Relaxed surfaces of TbCaTl2 (P4/mmm)

Miller indices refer to the conventional cell with roughly a = 5.5 Å, c = 3.9 Å. A slab's termination, or an adsorbate's site, needn't be the most stable one. Unless it was free, the lattice is the bulk crystal's, which may come from another functional.

A (100) slab (2 Ca, 2 Tb and 4 Tl atoms), relaxed in RPBE with the first 4 atoms held:
8
Lattice="3.8625 0 0 0 5.5603 0 0 0 23.7205" pbc="T T F"
Tl 1.931 0 10.47
Ca 0 2.78 10.47
Tb 0 0 13.25
Tl 1.931 2.78 13.25
Tl 1.931 2.78 7.431
Tb 0 0 7.814
Tl 1.931 0 16.062
Ca 0 2.78 16.11

A (100) slab (2 Ca, 2 Tb and 4 Tl atoms), relaxed in RPBE with the first 4 atoms held:
8
Lattice="3.8625 0 0 0 5.5603 0 0 0 23.7205" pbc="T T F"
Tl 1.931 2.78 6.181
Tb 0 0 6.564
Tl 1.931 0 9.22
Ca 0 2.78 9.22
Tb 0 0 11.889
Tl 1.931 2.78 12.092
Tl 1.931 0 14.768
Ca 0 2.78 14.888

A (100) slab with N added as an adsorbate (4 Ca, 1 N, 4 Tb and 8 Tl atoms), relaxed in RPBE with the first 8 atoms held:
17
Lattice="3.8625 5.5603 0 -3.8625 5.5603 0 0 0 23.7205" pbc="T T F"
Ca 0 2.78 6.36
Tl -1.931 5.56 6.408
Tl 1.931 5.56 6.408
Ca 0 8.341 6.36
Tb 0 0 9.22
Tl -1.931 2.78 9.22
Tl 1.931 2.78 9.22
Tb 0 5.56 9.22
Tl -1.939 5.509 11.928
Ca 0.031 2.76 12.025
Tl 1.932 5.571 12.017
Ca -0.028 8.316 12.017
Tb -3.745 5.442 14.836
Tb -0.197 5.498 14.827
Tl 1.93 8.095 14.768
Tl 1.825 2.908 15.525
N -1.98 6.185 15.711

A (100) slab with N added as an adsorbate (4 Ca, 1 N, 4 Tb and 8 Tl atoms), relaxed in RPBE with the first 8 atoms held:
17
Lattice="3.8625 5.5603 0 -3.8625 5.5603 0 0 0 23.7205" pbc="T T F"
Ca 0 2.78 6.36
Tl -1.931 5.56 6.408
Tl 1.931 5.56 6.408
Ca 0 8.341 6.36
Tb 0 0 9.22
Tl -1.931 2.78 9.22
Tl 1.931 2.78 9.22
Tb 0 5.56 9.22
Ca -0.002 2.799 11.905
Tl -1.931 5.578 11.925
Tl 1.93 5.584 11.924
Ca -0.006 8.361 12.165
N 0.012 2.804 14.208
Tb 0.008 0.628 14.584
Tb 0.008 4.979 14.585
Tl 1.524 8.364 15.442
Tl -1.516 8.362 15.466

A (100) slab (4 Ca, 4 Tb and 8 Tl atoms), relaxed in RPBE with the first 8 atoms held:
16
Lattice="3.8625 5.5603 0 -3.8625 5.5603 0 0 0 23.7205" pbc="T T F"
Ca 0 2.78 6.36
Tl -1.931 5.56 6.408
Tl 1.931 5.56 6.408
Ca 0 8.341 6.36
Tb 0 0 9.22
Tl -1.931 2.78 9.22
Tl 1.931 2.78 9.22
Tb 0 5.56 9.22
Ca 0.002 2.771 12.006
Tl -1.933 5.55 11.952
Tl 1.93 5.553 11.952
Ca -0.003 8.331 12.005
Tb -0.011 5.544 14.651
Tb -0.011 11.095 14.651
Tl 1.928 8.315 15.027
Tl 1.911 2.759 15.069
